Relaxed structures from a DFT study of the Pd3Si-terminated Fe2P-type Pd2Si(0001) / 4 atomic planes of hcp Ru(0001) / Pd3Si-terminated Fe2P-type Pd2Si(0001) junction

They can include metastable forms and reference structures, such as a clean host or a free molecule. Learned potentials proposed many of the starting structures, and made any amorphous part.

One of the parted halves (Pd67Ru76Si32), relaxed in r2SCAN with the first 39 atoms held:
175
Lattice="11.4019 0 0 -5.701 9.8744 0 0 0 46" pbc="T T F"
Si 3.765 0.675 6.5
Pd 9.466 1.387 6.5
Pd 1.531 1.965 6.5
Pd 5.999 1.965 6.5
Si -1.936 3.967 6.5
Pd 3.765 4.679 6.5
Pd 0.298 5.256 6.5
Pd 7.232 5.256 6.5
Si 3.765 7.258 6.5
Pd -1.936 7.97 6.5
Pd 1.531 8.548 6.5
Pd 5.999 8.548 6.5
Si -0.036 0.675 8.2
Si 7.566 0.675 8.2
Pd 3.765 2.433 8.2
Pd -0.414 3.088 8.2
Pd 7.944 3.088 8.2
Si 1.865 3.967 8.2
Si 5.665 3.967 8.2
Pd -1.936 5.724 8.2
Pd 2.243 6.379 8.2
Pd 5.287 6.379 8.2
Si -3.836 7.258 8.2
Si -0.036 7.258 8.2
Pd 3.765 9.016 8.2
Pd -3.458 9.671 8.2
Pd -0.414 9.671 8.2
Si 3.765 0.675 9.9
Pd 9.466 1.387 9.9
Pd 1.531 1.965 9.9
Pd 5.999 1.965 9.9
Si -1.936 3.967 9.9
Pd 3.765 4.679 9.9
Pd 0.298 5.256 9.9
Pd 7.232 5.256 9.9
Si 3.765 7.258 9.9
Pd -1.936 7.97 9.9
Pd 1.531 8.548 9.9
Pd 5.999 8.548 9.9
Si -0.028 0.673 11.528
Si 7.565 0.686 11.482
Si 1.862 3.967 11.505
Si 5.664 3.988 11.529
Si -0.036 7.241 11.503
Pd 3.784 2.413 11.576
Pd -0.435 3.138 11.627
Pd 7.944 3.097 11.588
Pd -1.946 5.717 11.603
Pd 2.256 6.38 11.588
Pd 5.266 6.403 11.614
Si -3.843 7.238 11.573
Pd 3.718 9.009 11.635
Pd -3.419 9.62 11.63
Pd -0.393 9.657 11.605
Pd 1.544 1.965 13.165
Pd 3.737 4.676 13.237
Si 3.834 0.622 13.326
Pd 9.46 1.436 13.268
Pd 5.975 1.967 13.258
Pd 7.233 5.257 13.271
Pd 0.248 5.422 13.345
Pd 5.946 8.581 13.279
Si -2.006 3.987 13.365
Si 3.739 7.269 13.385
Pd -1.778 7.927 13.385
Pd 1.462 8.376 13.385
Si 7.56 0.669 14.552
Si 0.004 0.726 14.747
Si 1.857 3.913 14.742
Pd 3.726 2.401 14.894
Pd -0.358 3.114 14.864
Si 5.537 3.988 14.863
Pd 5.338 6.391 14.92
Si -3.835 7.33 14.933
Pd -3.473 9.68 14.865
Pd 7.762 3.082 15.09
Pd -2.031 5.646 15.098
Pd 2.349 6.246 15.103
Si -0.05 7.161 15.052
Pd 3.764 9.164 15.056
Pd -0.312 9.67 15.14
Pd 0.286 5.195 16.708
Pd -1.88 7.828 16.827
Pd 7.82 0.757 16.924
Pd 5.485 2.173 16.939
Pd 0.498 1.469 16.988
Pd 7.237 6.005 16.99
Pd 1.221 7.937 16.98
Pd 2.413 3.392 17.055
Pd 4.773 4.749 17.088
Pd -4.759 8.665 17.071
Pd 3.159 0.697 17.201
Pd 9.64 2.953 17.171
Pd 4.183 7.458 17.155
Si 7.307 3.598 17.517
Si 4.353 9.859 17.477
Si -1.933 5.344 17.563
Si 2.512 5.779 17.573
Si -0.327 9.656 17.574
Ru 9.063 1.308 19.44
Ru 4.264 3.362 19.446
Ru -2.95 6.539 19.449
Ru 6.058 7.485 19.447
Ru -3.238 9.073 19.427
Ru 0.108 0.248 19.461
Ru 4.535 0.824 19.529
Ru 2.168 1.821 19.477
Ru 6.666 2.286 19.478
Ru -0.224 2.85 19.468
Ru 8.789 3.874 19.533
Ru 1.828 4.374 19.504
Ru 6.344 4.928 19.451
Ru -0.497 5.453 19.504
Ru 4.001 5.981 19.509
Ru 1.55 7.021 19.534
Ru -0.824 8.021 19.467
Ru 3.652 8.549 19.531
Ru 1.312 9.582 19.465
Ru 9.976 0.086 21.584
Ru 3.056 0.591 21.611
Ru 7.582 1.113 21.612
Ru 0.669 1.635 21.599
Ru 5.174 2.163 21.622
Ru 9.679 2.672 21.626
Ru 2.774 3.194 21.596
Ru 7.265 3.713 21.599
Ru 0.362 4.23 21.632
Ru 4.868 4.742 21.618
Ru -2.032 5.289 21.61
Ru 2.471 5.787 21.621
Ru 6.968 6.305 21.592
Ru 0.069 6.831 21.638
Ru 4.575 7.357 21.628
Ru -2.324 7.884 21.584
Ru 2.165 8.39 21.632
Ru -4.727 8.897 21.575
Ru -0.227 9.429 21.59
Ru 0.076 0.245 23.782
Ru 4.572 0.768 23.771
Ru 9.076 1.287 23.773
Ru 2.173 1.81 23.768
Ru 6.675 2.326 23.783
Ru -0.225 2.844 23.786
Ru 4.272 3.369 23.791
Ru 8.774 3.891 23.779
Ru 1.876 4.406 23.78
Ru 6.379 4.928 23.78
Ru -0.528 5.446 23.786
Ru 3.972 5.966 23.781
Ru -2.929 6.49 23.767
Ru 1.575 7.006 23.791
Ru 6.079 7.525 23.766
Ru -0.829 8.049 23.786
Ru 3.678 8.567 23.783
Ru -3.228 9.083 23.773
Ru 1.272 9.607 23.775
Ru 9.98 0.077 25.88
Ru 3.075 0.595 25.883
Ru 7.575 1.116 25.881
Ru 0.672 1.634 25.883
Ru 5.175 2.162 25.882
Ru 9.68 2.675 25.884
Ru 2.772 3.197 25.887
Ru 7.274 3.716 25.88
Ru 0.369 4.236 25.89
Ru 4.876 4.752 25.884
Ru -2.036 5.273 25.881
Ru 2.476 5.792 25.891
Ru 6.981 6.31 25.88
Ru 0.071 6.838 25.886
Ru 4.574 7.355 25.882
Ru -2.327 7.879 25.879
Ru 2.175 8.392 25.886
Ru -4.727 8.913 25.879
Ru -0.227 9.434 25.883

One of the parted halves (Pd63Si30), relaxed in r2SCAN with the first 39 atoms held:
93
Lattice="11.4019 0 0 -5.701 9.8744 0 0 0 46" pbc="T T F"
Pd 10.342 0.142 35.479
Pd 2.407 0.719 35.479
Pd 6.875 0.719 35.479
Si -1.06 2.721 35.479
Pd 4.641 3.433 35.479
Pd 1.174 4.011 35.479
Pd 8.108 4.011 35.479
Si 4.641 6.013 35.479
Pd -1.06 6.724 35.479
Pd 2.407 7.302 35.479
Pd 6.875 7.302 35.479
Si -1.06 9.304 35.479
Pd 4.641 1.187 37.179
Pd 0.462 1.842 37.179
Pd 8.82 1.842 37.179
Si 2.741 2.721 37.179
Si 6.541 2.721 37.179
Pd -1.06 4.479 37.179
Pd 3.119 5.134 37.179
Pd 6.163 5.134 37.179
Si -2.96 6.013 37.179
Si 0.841 6.013 37.179
Pd 4.641 7.77 37.179
Pd -2.582 8.425 37.179
Pd 0.462 8.425 37.179
Si -4.86 9.304 37.179
Si 2.741 9.304 37.179
Pd 10.342 0.142 38.879
Pd 2.407 0.719 38.879
Pd 6.875 0.719 38.879
Si -1.06 2.721 38.879
Pd 4.641 3.433 38.879
Pd 1.174 4.011 38.879
Pd 8.108 4.011 38.879
Si 4.641 6.013 38.879
Pd -1.06 6.724 38.879
Pd 2.407 7.302 38.879
Pd 6.875 7.302 38.879
Si -1.06 9.304 38.879
Pd 10.209 0.25 28.782
Pd 6.847 0.549 28.783
Pd 2.567 0.779 28.781
Si -1.06 2.72 28.752
Pd 4.508 3.541 28.781
Pd 1.147 3.84 28.783
Pd 8.267 4.07 28.78
Si 4.641 6.012 28.752
Pd -1.193 6.833 28.781
Pd 6.847 7.132 28.783
Pd 2.566 7.362 28.781
Si -1.06 9.303 28.752
Si 6.541 2.72 29.875
Si 0.84 6.011 29.875
Si -4.861 9.303 29.876
Si 2.741 2.721 30.289
Si -2.96 6.012 30.289
Si 2.741 9.304 30.289
Pd 4.737 1.235 30.406
Pd 0.455 1.733 30.406
Pd 8.73 1.902 30.407
Pd -0.964 4.526 30.406
Pd 6.156 5.024 30.406
Pd 3.029 5.193 30.406
Pd 4.737 7.818 30.406
Pd 0.455 8.316 30.406
Pd -2.672 8.484 30.407
Pd 10.177 0.146 32.121
Pd 6.954 0.569 32.12
Pd 2.497 0.866 32.123
Si -1.061 2.721 32.075
Pd 4.475 3.438 32.121
Pd 1.253 3.861 32.12
Pd 8.198 4.158 32.124
Si 4.64 6.012 32.075
Pd -1.226 6.729 32.121
Pd 6.954 7.152 32.12
Pd 2.496 7.449 32.124
Si -1.061 9.303 32.075
Si 6.544 2.725 33.574
Si 0.843 6.016 33.574
Si -4.858 9.308 33.574
Pd 4.697 1.185 33.792
Pd 0.431 1.799 33.792
Pd 8.794 1.889 33.79
Si 2.742 2.721 33.842
Pd -1.004 4.477 33.792
Pd 6.132 5.09 33.792
Pd 3.094 5.181 33.791
Si -2.959 6.012 33.842
Pd 4.697 7.768 33.792
Pd 0.431 8.382 33.792
Pd -2.608 8.472 33.791
Si 2.743 9.304 33.842
